Relaxed point defects in ZnS (R3m)

Each is one defect in a periodic cell, named by the atoms that it adds and removes. Nearby atoms may have rearranged, and its site needn't be the most stable one. Unless it was free, the lattice is the bulk crystal's, which may come from another functional.

Mn in place of one Zn atom (MnS35Zn34, charge +3, atomic moments summing to 3.7 μB), relaxed in r2SCAN:
70
Lattice="-7.6141 -6.594 0 1.9035 -9.8911 0 0 -2.198 15.6014" pbc="T T T"
Zn -5.715 -9.886 0.017
Zn -1.913 -9.887 0.015
Zn -3.812 -6.585 0.02
Zn -1.908 -3.3 0.019
S -5.715 -16.475 2.309
S -3.823 -13.189 2.309
S -5.717 -9.889 2.341
S -1.91 -9.888 2.34
S -3.812 -6.584 2.342
S -0.004 -6.59 2.315
S -1.913 -3.295 2.34
Zn -5.722 -14.283 3.114
Zn -3.813 -10.99 3.126
Zn -0.004 -10.985 3.116
Zn -5.715 -7.69 3.115
Zn -1.906 -7.688 3.122
Zn -3.821 -4.387 3.125
Zn -0.009 -4.393 3.125
S -5.71 -14.29 5.445
S -5.709 -7.695 5.447
S -3.803 -10.996 5.456
S 0.009 -10.987 5.45
S -1.895 -7.693 5.455
S -3.804 -4.394 5.457
S 0.005 -4.401 5.457
Zn -5.7 -16.488 6.242
Zn -3.804 -13.198 6.246
Zn -5.703 -9.895 6.243
Zn -1.894 -9.895 6.241
Zn -3.803 -6.599 6.237
Zn -1.894 -3.298 6.243
Zn 0.011 -6.597 6.255
S -5.707 -16.491 8.59
S -3.811 -13.195 8.585
S -5.707 -9.895 8.584
S -1.905 -9.894 8.584
S -3.802 -6.589 8.576
S -0.004 -6.597 8.594
S -1.902 -3.298 8.585
Zn -5.713 -14.295 9.325
Zn -0.001 -10.992 9.325
Zn -5.694 -7.701 9.33
Zn -1.904 -14.285 9.355
Zn -3.806 -10.998 9.355
Zn -1.91 -7.698 9.361
Zn 0.004 -4.398 9.357
S -5.711 -14.294 11.722
S -1.89 -14.286 11.7
S -3.81 -11.011 11.698
S -0.007 -10.983 11.724
S -5.684 -7.689 11.705
S -1.891 -7.702 11.702
S 0.019 -4.392 11.7
Mn -5.706 -16.493 12.448
Zn -3.764 -13.188 12.512
Zn 0.017 -13.231 12.505
Zn -5.692 -9.917 12.507
Zn -1.94 -9.881 12.511
Zn -3.756 -6.579 12.502
Zn -0.024 -6.579 12.506
S -5.735 -16.481 14.769
S -3.816 -13.186 14.818
S -0.015 -13.19 14.815
S -5.708 -9.886 14.817
S -1.919 -9.894 14.819
S -3.808 -6.595 14.816
S -0.002 -6.583 14.819
Zn -3.781 -15.371 15.588
Zn -0.047 -8.77 15.593
Zn -0.008 -2.242 15.588

Mn in place of one Zn atom (MnS35Zn34, charge +1, atomic moments summing to 3.7 μB), loosely relaxed in r2SCAN:
70
Lattice="-7.6141 -6.594 0 1.9035 -9.8911 0 0 -2.198 15.6014" pbc="T T T"
S -5.697 -16.498 2.3
S -3.77 -13.197 2.316
S -5.721 -9.894 2.328
S -1.917 -9.905 2.329
S -3.805 -6.585 2.327
S -0.046 -6.588 2.322
S -1.888 -3.271 2.326
Mn -5.703 -14.289 3.11
Zn -3.823 -10.971 3.147
Zn -0.022 -10.981 3.147
Zn -5.682 -7.704 3.131
Zn -1.943 -7.712 3.142
Zn -3.763 -4.403 3.142
Zn -0.008 -4.375 3.15
S -5.718 -14.271 5.487
S -3.811 -10.992 5.462
S 0.003 -10.981 5.464
S -5.71 -7.687 5.454
S -1.911 -7.697 5.46
S -3.806 -4.392 5.461
S -0.002 -4.391 5.467
Zn -5.705 -16.497 6.273
Zn -3.786 -13.178 6.28
Zn -5.712 -9.884 6.262
Zn -1.908 -9.889 6.261
Zn -3.81 -6.591 6.259
Zn -0.027 -6.581 6.273
Zn -1.906 -3.293 6.263
S -5.714 -16.481 8.585
S -3.813 -13.184 8.591
S -5.717 -9.885 8.581
S -1.913 -9.889 8.582
S -3.814 -6.588 8.58
S -0.009 -6.588 8.588
S -1.907 -3.291 8.582
Zn -5.719 -14.284 9.365
Zn -1.904 -14.284 9.367
Zn -3.813 -10.985 9.37
Zn -0.007 -10.988 9.362
Zn -5.709 -7.691 9.365
Zn -1.912 -7.693 9.365
Zn -0.003 -4.391 9.37
S -5.709 -14.287 11.697
S -1.902 -14.286 11.699
S -3.802 -10.991 11.7
S 0.001 -10.989 11.695
S -5.707 -7.691 11.7
S -1.901 -7.695 11.698
S 0.003 -4.395 11.704
Zn -5.713 -16.485 12.457
Zn -3.809 -13.188 12.463
Zn 0 -13.184 12.462
Zn -5.704 -9.89 12.462
Zn -1.903 -9.89 12.469
Zn -3.804 -6.591 12.463
Zn -0.002 -6.593 12.466
S -5.707 -16.48 14.802
S -3.808 -13.192 14.811
S 0.003 -13.187 14.808
S -5.698 -9.897 14.807
S -1.9 -9.902 14.812
S -3.794 -6.601 14.808
S 0.001 -6.596 14.811
Zn -3.795 -15.391 15.549
Zn -7.605 -8.791 15.531
Zn -5.713 -12.09 15.581
Zn -1.905 -12.097 15.581
Zn -3.799 -8.795 15.583
Zn -0.008 -8.79 15.567
Zn -1.899 -5.491 15.577

Mn in place of one Zn atom (MnS35Zn34, charge -1, atomic moments summing to 3.7 μB), relaxed in r2SCAN:
70
Lattice="-7.6141 -6.594 0 1.9035 -9.8911 0 0 -2.198 15.6014" pbc="T T T"
Mn -5.706 -16.458 0.019
S -3.806 -13.184 2.334
S -5.713 -9.89 2.323
S -1.901 -9.893 2.333
S -3.804 -6.596 2.329
S 0.001 -6.591 2.338
S -1.909 -3.303 2.327
S -5.714 -16.485 2.411
Zn -5.704 -14.3 3.116
Zn -3.805 -10.984 3.099
Zn 0.015 -10.995 3.117
Zn -5.718 -7.691 3.114
Zn -1.902 -7.695 3.103
Zn -3.809 -4.4 3.104
Zn 0 -4.395 3.103
S -3.806 -10.984 5.448
S -5.71 -14.283 5.465
S -0.005 -10.992 5.468
S -5.709 -7.695 5.461
S -1.902 -7.692 5.452
S -3.811 -4.395 5.453
S -0.002 -4.391 5.453
Zn -5.715 -16.483 6.233
Zn -3.811 -13.178 6.232
Zn -5.712 -9.889 6.236
Zn -1.905 -9.887 6.236
Zn -3.81 -6.594 6.23
Zn -0.003 -6.587 6.232
Zn -1.91 -3.294 6.242
S -5.716 -16.485 8.575
S -3.81 -13.182 8.57
S -5.715 -9.89 8.576
S -1.906 -9.884 8.574
S -3.811 -6.595 8.571
S -0.01 -6.588 8.571
S -1.907 -3.295 8.578
Zn -5.716 -14.285 9.357
Zn -1.909 -14.29 9.365
Zn -3.804 -10.987 9.372
Zn -0.003 -10.99 9.378
Zn -5.712 -7.691 9.374
Zn -1.906 -7.691 9.377
Zn -0.001 -4.396 9.381
S -5.717 -14.27 11.685
S -1.923 -14.295 11.689
S -3.791 -10.99 11.697
S 0.006 -11 11.705
S -5.709 -7.701 11.701
S -1.905 -7.691 11.707
S 0.003 -4.388 11.705
Zn -5.71 -16.464 12.501
Zn -3.818 -13.186 12.495
Zn -0.017 -13.204 12.52
Zn -5.7 -9.902 12.518
Zn -1.89 -9.893 12.5
Zn -3.816 -6.594 12.496
Zn -0.004 -6.578 12.494
S -5.703 -16.435 14.799
S -3.812 -13.201 14.817
S 0.002 -13.207 14.813
S -5.703 -9.909 14.813
S -1.881 -9.906 14.821
S -3.812 -6.622 14.821
S -0.017 -6.59 14.817
Zn -3.81 -15.398 15.585
Zn -5.715 -12.078 15.564
Zn -1.883 -12.128 15.575
Zn -3.815 -8.838 15.573
Zn 0.018 -8.79 15.584
Zn -1.927 -5.484 15.575

Mn in place of one Zn atom (MnS35Zn34, atomic moments summing to 4.5 μB), loosely relaxed in r2SCAN:
70
Lattice="-7.6141 -6.594 0 1.9035 -9.8911 0 0 -2.198 15.6014" pbc="T T T"
S -5.715 -16.553 2.309
S -3.747 -13.155 2.308
S -5.707 -9.899 2.33
S -1.899 -9.878 2.334
S -3.825 -6.593 2.331
S -0.064 -6.554 2.305
S -1.905 -3.296 2.326
Mn -5.715 -14.286 3.123
Zn -3.793 -10.978 3.118
Zn -0.012 -11.005 3.12
Zn -5.709 -7.713 3.122
Zn -1.924 -7.687 3.12
Zn -3.791 -4.4 3.122
Zn -0.006 -4.376 3.123
S -5.707 -14.288 5.536
S -3.799 -10.991 5.455
S 0 -10.994 5.456
S -5.709 -7.696 5.46
S -1.902 -7.697 5.457
S -3.806 -4.395 5.459
S 0.001 -4.396 5.461
Zn -5.707 -9.893 6.239
Zn -1.901 -9.892 6.244
Zn -3.809 -6.594 6.237
Zn -1.906 -3.296 6.245
Zn -5.714 -16.498 6.261
Zn -3.794 -13.179 6.266
Zn -0.013 -6.585 6.26
S -5.713 -16.487 8.593
S -3.807 -13.187 8.597
S -5.712 -9.889 8.576
S -1.904 -9.888 8.582
S -3.814 -6.591 8.574
S -0.009 -6.588 8.591
S -1.906 -3.297 8.58
Zn -5.717 -14.287 9.363
Zn -1.901 -14.29 9.367
Zn -3.806 -10.987 9.364
Zn -0.002 -10.995 9.366
Zn -5.708 -7.695 9.365
Zn -1.91 -7.693 9.362
Zn 0.002 -4.392 9.366
S -5.71 -14.287 11.699
S -1.903 -14.286 11.701
S -3.803 -10.987 11.696
S 0 -10.987 11.701
S -5.71 -7.69 11.701
S -1.9 -7.692 11.698
S 0.004 -4.391 11.701
Zn -5.713 -16.483 12.48
Zn -3.811 -13.184 12.473
Zn 0 -13.184 12.474
Zn -5.705 -9.888 12.475
Zn -1.905 -9.887 12.479
Zn -3.806 -6.592 12.473
Zn 0 -6.587 12.475
S -5.706 -16.484 14.816
S -3.805 -13.177 14.804
S -0.005 -13.187 14.804
S -5.704 -9.892 14.807
S -1.908 -9.893 14.81
S -3.803 -6.596 14.805
S -0.001 -6.585 14.808
Zn -3.796 -15.371 15.576
Zn -5.712 -12.086 15.595
Zn -1.903 -12.087 15.597
Zn -3.81 -8.788 15.596
Zn -0.011 -8.783 15.574
Zn -1.907 -5.49 15.591
Zn 0 -2.207 15.579

Mn in place of one Zn atom (MnS35Zn34, charge +2, atomic moments summing to 3 μB), loosely relaxed in r2SCAN:
70
Lattice="-7.6141 -6.594 0 1.9035 -9.8911 0 0 -2.198 15.6014" pbc="T T T"
S -5.71 -16.493 2.287
S -3.765 -13.198 2.314
S -5.715 -9.901 2.334
S -1.918 -9.898 2.331
S -3.813 -6.588 2.331
S -0.043 -6.599 2.329
S -1.886 -3.273 2.331
Mn -5.702 -14.286 3.112
Zn -3.818 -10.981 3.145
Zn -0.023 -10.978 3.14
Zn -5.696 -7.701 3.118
Zn -1.946 -7.71 3.148
Zn -3.76 -4.403 3.142
Zn -0.005 -4.382 3.146
S -5.713 -7.685 5.448
S -5.716 -14.263 5.491
S -3.81 -10.991 5.467
S 0.002 -10.977 5.461
S -1.904 -7.688 5.469
S -3.798 -4.39 5.467
S 0.005 -4.391 5.463
Zn -5.709 -16.495 6.25
Zn -3.786 -13.178 6.262
Zn -5.71 -9.878 6.259
Zn -1.907 -9.883 6.258
Zn -3.813 -6.591 6.256
Zn -0.018 -6.578 6.267
Zn -1.898 -3.29 6.255
S -5.717 -16.483 8.575
S -3.81 -13.178 8.583
S -5.715 -9.887 8.586
S -1.91 -9.89 8.581
S -3.814 -6.588 8.582
S -0.016 -6.589 8.592
S -1.913 -3.294 8.583
Zn -5.721 -14.283 9.351
Zn -1.914 -14.283 9.369
Zn -3.813 -10.983 9.375
Zn -0.006 -10.99 9.362
Zn -5.716 -7.689 9.362
Zn -1.918 -7.694 9.37
Zn -0.007 -4.392 9.369
S -5.712 -14.286 11.685
S -1.903 -14.288 11.698
S -3.804 -10.995 11.699
S 0.006 -10.989 11.693
S -5.709 -7.694 11.693
S -1.902 -7.698 11.698
S 0.002 -4.393 11.697
Zn -5.706 -16.484 12.474
Zn -3.807 -13.195 12.477
Zn 0.002 -13.186 12.471
Zn -5.701 -9.893 12.472
Zn -1.896 -9.896 12.478
Zn -3.801 -6.597 12.472
Zn 0.002 -6.593 12.474
S -5.712 -16.477 14.81
S -3.811 -13.191 14.81
S -0.003 -13.19 14.802
S -5.699 -9.895 14.802
S -1.903 -9.9 14.806
S -3.795 -6.596 14.802
S 0.003 -6.601 14.805
Zn -7.608 -8.797 15.533
Zn -3.791 -15.392 15.555
Zn -5.715 -12.088 15.589
Zn -1.903 -12.094 15.589
Zn -3.799 -8.79 15.591
Zn -0.009 -8.792 15.581
Zn -1.896 -5.493 15.585

Mn in place of one Zn atom (MnS35Zn34, charge -3, atomic moments summing to 3.8 μB), loosely relaxed in r2SCAN:
70
Lattice="-7.6141 -6.594 0 1.9035 -9.8911 0 0 -2.198 15.6014" pbc="T T T"
Zn -3.806 -13.184 0.038
Zn -5.717 -9.889 0.014
Zn -1.917 -9.897 0.012
Zn -3.802 -6.595 0.006
Zn 0.011 -6.599 0.028
Zn -1.906 -3.304 0.011
Zn -0.009 -0.046 0.022
S -5.71 -16.548 2.329
S -3.81 -13.172 2.346
S -5.696 -9.899 2.346
S -3.817 -6.587 2.343
S 0.012 -6.581 2.337
S -1.892 -3.304 2.345
S -1.889 -9.868 2.35
Mn -5.708 -14.341 3.135
Zn -3.783 -10.999 3.094
Zn 0.009 -10.99 3.099
Zn -5.716 -7.698 3.101
Zn -1.88 -7.641 3.093
Zn -3.828 -4.365 3.088
Zn 0.006 -4.415 3.092
S -3.797 -10.983 5.437
S 0.01 -11.002 5.434
S -5.705 -7.696 5.439
S -1.901 -7.69 5.437
S -3.812 -4.396 5.437
S -0.003 -4.393 5.439
S -5.71 -14.287 5.517
Zn -5.712 -16.478 6.232
Zn -3.819 -13.183 6.235
Zn -5.71 -9.889 6.219
Zn -1.89 -9.889 6.217
Zn -3.806 -6.594 6.218
Zn 0.007 -6.594 6.235
Zn -1.912 -3.301 6.22
S -5.712 -9.886 8.55
S -1.892 -9.886 8.547
S -3.803 -6.598 8.55
S -5.702 -16.495 8.564
S -3.816 -13.188 8.566
S 0.005 -6.589 8.564
S -1.916 -3.292 8.552
Zn -5.714 -14.3 9.369
Zn -1.909 -14.292 9.357
Zn -3.798 -10.982 9.35
Zn 0.005 -10.988 9.365
Zn -5.701 -7.694 9.367
Zn -1.895 -7.691 9.359
Zn -0.001 -4.389 9.353
S -5.724 -14.277 11.705
S -1.917 -14.277 11.692
S -3.812 -10.978 11.687
S -0.013 -10.976 11.702
S -5.721 -7.675 11.706
S -1.908 -7.678 11.699
S -0.006 -4.372 11.692
Zn -5.727 -16.472 12.509
Zn -3.823 -13.171 12.495
Zn -0.018 -13.173 12.49
Zn -5.711 -9.874 12.493
Zn -1.921 -9.875 12.502
Zn -3.814 -6.581 12.495
Zn -0.012 -6.566 12.496
S -5.697 -16.506 14.839
S -3.817 -13.192 14.835
S -0.022 -13.202 14.825
S -5.696 -9.896 14.827
S -1.893 -9.894 14.839
S -3.806 -6.598 14.832
S -0.002 -6.596 14.836

Mn in place of one Zn atom (MnS35Zn34, charge -2, atomic moments summing to 3 μB), relaxed in r2SCAN:
70
Lattice="-7.6141 -6.594 0 1.9035 -9.8911 0 0 -2.198 15.6014" pbc="T T T"
Zn -5.715 -9.889 0.019
Zn -1.889 -9.843 -0.001
Zn -3.827 -6.592 0.008
Zn -1.927 -3.268 0.012
Zn -3.789 -13.137 0.067
Zn -0.008 -6.538 0.058
S -5.713 -16.485 2.282
S -3.792 -13.172 2.417
S -5.711 -9.885 2.371
S -1.901 -9.886 2.358
S -3.818 -6.594 2.363
S -0.015 -6.575 2.406
S -1.904 -3.289 2.368
Zn -5.711 -14.362 3.085
Zn -3.8 -10.976 3.145
Zn 0.071 -10.946 3.106
Zn -5.785 -7.654 3.108
Zn -1.912 -7.691 3.125
Zn -3.797 -4.397 3.139
Zn 0.001 -4.385 3.148
S -5.711 -14.301 5.461
S -3.81 -11.001 5.49
S -0.001 -10.998 5.47
S -5.71 -7.701 5.472
S -1.895 -7.7 5.472
S -3.806 -4.407 5.486
S -0.002 -4.403 5.496
Zn -5.715 -16.487 6.268
Zn -3.824 -13.208 6.263
Zn -5.711 -9.889 6.27
Zn -1.903 -9.897 6.253
Zn -3.805 -6.61 6.253
Zn 0.013 -6.609 6.266
Zn -1.91 -3.296 6.268
S -5.713 -16.508 8.586
S -3.812 -13.217 8.593
S -5.706 -9.919 8.591
S -1.923 -9.902 8.573
S -3.788 -6.61 8.572
S 0.008 -6.624 8.598
S -1.906 -3.329 8.591
Zn -5.706 -14.327 9.447
Zn -1.907 -14.318 9.398
Zn -3.801 -11.023 9.396
Zn -0.018 -11.009 9.392
Zn -5.692 -7.705 9.394
Zn -1.9 -7.716 9.4
Zn 0.008 -4.428 9.399
S -5.703 -14.404 11.747
S -1.918 -14.35 11.711
S -3.799 -11.059 11.706
S -0.058 -11.046 11.676
S -5.649 -7.748 11.681
S -1.888 -7.728 11.722
S 0.009 -4.456 11.711
Zn -3.843 -13.258 12.501
Zn -0.016 -13.206 12.482
Zn -5.688 -9.909 12.486
Zn -1.9 -9.941 12.492
Zn 0.052 -6.655 12.496
Zn -3.814 -6.646 12.509
Mn -5.709 -16.735 12.663
Zn -0.003 -2.052 14.363
S -3.787 -13.152 14.846
S -0.06 -13.205 14.822
S -5.667 -9.928 14.827
S -1.89 -9.847 14.836
S -0.026 -6.549 14.843
S -3.821 -6.593 14.852
S -5.704 -16.291 14.97

Mn in place of one Zn atom (MnS35Zn34, charge +5, atomic moments summing to 2.2 μB), relaxed in r2SCAN:
70
Lattice="-7.6141 -6.594 0 1.9035 -9.8911 0 0 -2.198 15.6014" pbc="T T T"
Zn -5.713 -9.884 0.018
Zn -1.905 -9.898 0.023
Zn -3.799 -6.594 0.016
Zn -0.045 -6.569 0.001
Zn -1.908 -3.303 0.015
S -5.712 -16.474 2.313
S -3.82 -13.187 2.318
S -5.712 -9.887 2.343
S -1.908 -9.894 2.345
S -3.803 -6.595 2.341
S 0.001 -6.596 2.321
S -1.909 -3.298 2.338
Zn -5.718 -14.284 3.122
Zn -3.816 -10.989 3.14
Zn -0.003 -10.983 3.117
Zn -5.716 -7.688 3.116
Zn -1.905 -7.691 3.134
Zn -3.82 -4.391 3.12
Zn -0.004 -4.39 3.124
S -5.705 -14.287 5.446
S 0.011 -10.997 5.445
S -5.702 -7.698 5.445
S -3.799 -4.404 5.45
S -3.798 -10.996 5.465
S -1.893 -7.697 5.463
S 0.008 -4.404 5.452
Zn -5.695 -16.492 6.224
Zn -3.792 -13.206 6.245
Zn -5.7 -9.9 6.244
Zn -1.889 -3.308 6.24
Zn -1.881 -9.905 6.253
Zn -3.797 -6.609 6.253
Zn 0.019 -6.603 6.259
S -5.714 -16.483 8.561
S -3.811 -13.188 8.579
S -5.711 -9.886 8.58
S -1.903 -9.894 8.584
S -3.807 -6.592 8.584
S -0.007 -6.598 8.589
S -1.902 -3.301 8.576
Zn -5.717 -14.286 9.317
Zn -3.815 -10.986 9.349
Zn 0 -10.994 9.316
Zn -5.718 -7.684 9.315
Zn -1.909 -14.274 9.354
Zn -1.915 -7.697 9.364
Zn -0.002 -4.395 9.351
S -5.703 -14.31 11.721
S -1.899 -14.269 11.69
S -3.814 -10.989 11.687
S 0.034 -10.99 11.717
S -5.76 -7.658 11.711
S -1.924 -7.703 11.697
S 0.015 -4.413 11.687
Mn -5.727 -16.469 12.457
Zn -3.761 -13.161 12.515
Zn 0.02 -13.244 12.51
Zn -5.718 -9.936 12.51
Zn -1.94 -9.875 12.517
Zn -3.776 -6.555 12.509
Zn -0.054 -6.59 12.514
S -5.716 -16.481 14.748
S -3.815 -13.178 14.824
S -0.007 -13.195 14.822
S -5.7 -9.885 14.82
S -1.9 -9.906 14.823
S -3.807 -6.603 14.818
S 0.005 -6.589 14.822
Zn -3.764 -15.356 15.596
Zn -0.001 -2.243 15.591

Mn in place of one Zn atom (MnS35Zn34, charge +4, atomic moments summing to 1.2 μB), relaxed in r2SCAN:
70
Lattice="-7.6141 -6.594 0 1.9035 -9.8911 0 0 -2.198 15.6014" pbc="T T T"
Zn -3.59 -13.009 0.017
Zn -0.222 -6.384 0.023
Zn -5.675 -9.837 0.068
Zn -1.857 -9.795 0.107
Zn -3.812 -6.562 0.064
Zn -1.966 -3.231 0.057
Zn -0.008 -0.492 0.21
S -3.828 -13.189 2.291
S 0.016 -6.591 2.294
S -5.715 -16.496 2.403
S -5.71 -9.874 2.37
S -1.892 -9.879 2.394
S -3.804 -6.59 2.364
S -1.924 -3.285 2.364
Zn -5.711 -14.272 3.116
Zn -3.81 -10.991 3.124
Zn -1.892 -7.678 3.139
Zn -3.824 -4.393 3.126
Zn -0.006 -4.387 3.116
Zn -0.02 -11.003 3.187
Zn -5.683 -7.692 3.174
S -3.808 -11.006 5.446
S -3.806 -4.414 5.444
S -0.002 -4.406 5.438
S -5.706 -14.309 5.468
S -0.005 -11.012 5.502
S -5.703 -7.71 5.49
S -1.897 -7.701 5.454
Zn -5.707 -16.53 6.236
Zn -3.776 -13.195 6.217
Zn -5.706 -9.926 6.232
Zn -1.913 -9.902 6.235
Zn -3.79 -6.609 6.234
Zn -0.007 -6.593 6.214
Zn -1.9 -3.334 6.242
S -3.773 -13.196 8.575
S -5.721 -9.922 8.564
S -1.944 -9.904 8.564
S -3.783 -6.609 8.563
S -0.033 -6.597 8.571
S -1.909 -3.337 8.573
S -5.724 -16.554 8.655
Zn -5.712 -14.304 8.805
Zn -0.094 -11.042 9.293
Zn -5.641 -7.738 9.288
Zn -1.891 -14.328 9.353
Zn -3.836 -11 9.352
Zn -1.913 -7.73 9.355
Zn 0.001 -4.398 9.35
S -1.887 -14.316 11.693
S -3.855 -11.052 11.692
S -0.144 -11.057 11.678
S -5.574 -7.762 11.669
S -1.882 -7.738 11.695
S 0.014 -4.456 11.69
Mn -5.712 -16.852 12.009
S -5.688 -14.496 12.33
Zn 0.026 -13.271 12.482
Zn -5.735 -9.979 12.51
Zn -2.03 -9.885 12.518
Zn -3.708 -6.574 12.508
Zn -3.645 -13.153 12.588
Zn -0.124 -6.574 12.584
S -5.707 -15.831 13.961
S -0.033 -13.136 14.807
S -1.919 -9.856 14.821
S -5.688 -9.848 14.82
S -3.796 -6.591 14.811
S -3.749 -13.065 14.88
S -0.021 -6.452 14.877

N in place of one S atom (NS34Zn35, charge +1), relaxed in r2SCAN:
70
Lattice="-7.6141 -6.594 0 1.9035 -9.8911 0 0 -2.198 15.6014" pbc="T T T"
Zn -5.731 -9.861 -0.001
Zn -3.832 -6.581 0.042
Zn 0 -6.592 0.043
Zn -3.828 -13.191 0.069
S -5.698 -16.501 2.315
S -5.702 -9.891 2.326
S -1.914 -9.893 2.312
S -1.904 -3.315 2.316
S -3.824 -13.229 2.409
S -3.813 -6.59 2.372
S 0.028 -6.635 2.375
Zn 0.004 -10.993 3.031
Zn -3.799 -11.008 3.1
Zn -5.718 -7.709 3.133
Zn -1.906 -7.702 3.114
Zn 0.018 -4.417 3.074
Zn -5.713 -14.366 3.232
Zn -3.786 -4.396 3.166
S -0.025 -10.967 5.345
S -3.768 -11.057 5.44
S 0.065 -4.447 5.409
S -5.714 -7.728 5.474
S -1.913 -7.708 5.462
S -3.733 -4.384 5.54
S -5.706 -14.475 5.617
Zn -1.788 -3.229 6.116
Zn -3.823 -13.25 6.185
Zn -5.649 -9.938 6.196
Zn -1.897 -9.91 6.195
Zn -3.82 -6.604 6.205
Zn 0.02 -6.635 6.183
Zn -5.773 -16.767 6.476
S -1.162 -2.618 8.346
N 1.679 -10.936 8.362
S -5.498 -10.018 8.536
S -3.835 -13.181 8.579
S -1.846 -9.812 8.557
S -4.015 -6.669 8.56
S -0.177 -6.478 8.556
Zn -6.027 -7.87 9.216
Zn 0.134 -4.282 9.334
Zn -3.624 -10.979 9.449
Zn -2.058 -7.653 9.404
Zn -5.845 -13.661 9.534
Zn 0.09 -10.531 9.49
Zn -2.42 -14.608 9.595
S -5.776 -7.661 11.595
S -5.732 -14.237 11.717
S -3.792 -10.961 11.747
S -0.018 -10.907 11.73
S -1.949 -7.648 11.716
S -0.004 -4.374 11.665
S -1.929 -14.271 11.752
Zn -5.705 -16.479 12.523
Zn 0.027 -13.135 12.45
Zn -5.728 -9.836 12.467
Zn -3.885 -6.613 12.515
Zn -0.051 -6.551 12.529
Zn -3.823 -13.138 12.568
Zn -1.923 -9.825 12.552
S -5.713 -16.465 14.826
S -0.008 -13.174 14.779
S -5.718 -9.87 14.791
S -3.848 -6.593 14.83
S -0.018 -6.588 14.836
S -3.823 -13.191 14.865
S -1.913 -9.862 14.858
Zn -1.907 -12.073 15.589
Zn 1.896 -12.076 15.588
Zn -1.936 -5.485 15.584

N in place of one S atom (NS34Zn35, charge +3), loosely relaxed in r2SCAN:
70
Lattice="-7.6141 -6.594 0 1.9035 -9.8911 0 0 -2.198 15.6014" pbc="T T T"
Zn -5.696 -9.863 0.039
Zn -3.789 -6.581 0.035
Zn -0.028 -6.608 0.037
Zn -1.888 -3.271 0.049
Zn -3.771 -13.212 0.062
Zn -1.899 -9.886 0.053
Zn -7.603 -6.597 0.079
S -5.715 -9.883 2.341
S -3.798 -6.577 2.341
S -1.901 -3.283 2.347
S -5.712 -16.472 2.418
S -3.8 -13.168 2.38
S -1.909 -9.874 2.353
S 0.002 -6.58 2.364
Zn -5.703 -14.246 3.103
Zn -3.813 -10.96 3.117
Zn -0.039 -10.998 3.11
Zn -5.663 -7.704 3.1
Zn -1.907 -7.679 3.112
Zn -3.796 -4.393 3.105
Zn 0.002 -4.373 3.111
S -3.829 -10.92 5.449
S -1.934 -7.653 5.443
S -3.789 -4.373 5.433
S 0.012 -4.339 5.443
S -0.064 -10.974 5.474
S -5.676 -7.677 5.46
Zn -5.725 -16.48 5.612
S -5.701 -14.224 5.604
Zn -3.686 -13.077 6.192
Zn -1.946 -9.82 6.207
Zn -3.81 -6.536 6.237
Zn -0.109 -6.502 6.186
Zn -1.899 -3.288 6.192
Zn -5.73 -9.858 6.274
Zn -5.672 -14.304 8.39
S -3.756 -13.071 8.544
S -0.018 -6.549 8.533
S -1.875 -3.31 8.544
S -1.968 -9.813 8.56
S -5.802 -9.671 8.603
S -3.836 -6.55 8.576
Zn -1.907 -14.271 9.307
Zn -3.941 -10.856 9.308
Zn -1.907 -7.623 9.345
Zn 0.058 -4.369 9.34
N -5.368 -15.946 9.493
Zn -0.531 -11.259 9.461
Zn -5.771 -7.44 9.481
S -6.169 -15.591 10.811
S -1.835 -14.312 11.672
S -3.79 -11.026 11.661
S -0.055 -10.994 11.684
S -1.895 -7.705 11.679
S 0.069 -4.396 11.684
S -5.54 -7.841 11.764
Zn -1.953 -9.851 12.532
Zn -1.826 -3.355 12.534
Zn -5.64 -9.997 12.595
Zn -3.773 -6.604 12.562
Zn -5.455 -16.794 12.669
Zn -3.329 -12.968 12.683
Zn -0.401 -6.363 12.669
S -3.809 -13.214 14.849
S 0.017 -13.165 14.832
S -1.905 -9.901 14.824
S 0.03 -6.604 14.849
S -5.703 -16.482 14.863
S -5.701 -9.885 14.875
S -3.774 -6.579 14.855

N in place of one S atom (NS34Zn35, charge +2, atomic moments summing to 0.7 μB), relaxed in r2SCAN:
70
Lattice="-7.6141 -6.594 0 1.9035 -9.8911 0 0 -2.198 15.6014" pbc="T T T"
Zn 1.874 -9.917 0.084
Zn -3.833 -6.607 0.052
Zn -0.056 -6.628 0.051
Zn -1.928 -3.298 0.056
S -3.832 -13.192 2.342
S -5.731 -9.908 2.309
S -1.949 -9.918 2.282
S -5.74 -16.507 2.384
S -3.84 -6.61 2.366
S -0.038 -6.611 2.363
S -1.927 -3.31 2.365
Zn -5.747 -14.305 3.1
Zn -3.833 -10.986 3.105
Zn -0.053 -10.999 3.105
Zn -5.732 -7.728 3.123
Zn -1.942 -7.733 3.108
Zn -3.826 -4.418 3.114
Zn -0.01 -4.407 3.111
S -0.039 -11.002 5.445
S -5.787 -14.325 5.467
S -3.832 -10.982 5.473
S -5.738 -7.727 5.465
S -1.946 -7.709 5.452
S -3.827 -4.413 5.486
S -0.023 -4.406 5.453
Zn -3.872 -13.208 5.837
Zn -5.74 -16.532 6.203
Zn -1.911 -9.891 6.225
Zn -3.853 -6.624 6.228
Zn -0.069 -6.589 6.207
Zn -1.916 -3.29 6.214
Zn -5.756 -9.91 6.252
S -5.743 -16.542 8.56
S -5.689 -9.896 8.591
S -1.887 -9.881 8.567
S -3.858 -6.578 8.573
S -0.095 -6.573 8.568
S -1.873 -3.299 8.561
S -3.795 -13.199 9.085
Zn -6.055 -14.464 9.34
Zn -0.022 -11.026 9.347
Zn -1.983 -7.691 9.336
Zn -5.727 -7.696 9.355
Zn 0.032 -4.387 9.356
Zn -1.722 -14.346 9.462
Zn -3.761 -10.822 9.464
N -4.662 -13.699 10.456
S 0 -10.959 11.694
S -5.683 -7.669 11.701
S -1.888 -7.708 11.687
S 0.082 -4.351 11.698
S -1.749 -14.34 11.761
S -3.743 -10.881 11.759
Zn -3.713 -13.166 12.201
Zn 0.062 -13.153 12.532
Zn -5.639 -9.87 12.568
Zn -1.858 -9.853 12.59
Zn -3.794 -6.615 12.562
Zn -5.695 -16.974 12.708
Zn -0.446 -6.3 12.684
S -3.877 -13.246 14.601
S -0.007 -13.197 14.84
S -5.731 -16.49 14.885
S -5.737 -9.886 14.862
S -1.929 -9.913 14.87
S -3.812 -6.615 14.861
S -0.007 -6.617 14.857
Zn -1.991 -12.156 15.534
Zn -3.801 -15.358 15.595
Zn -5.676 -12.101 15.577
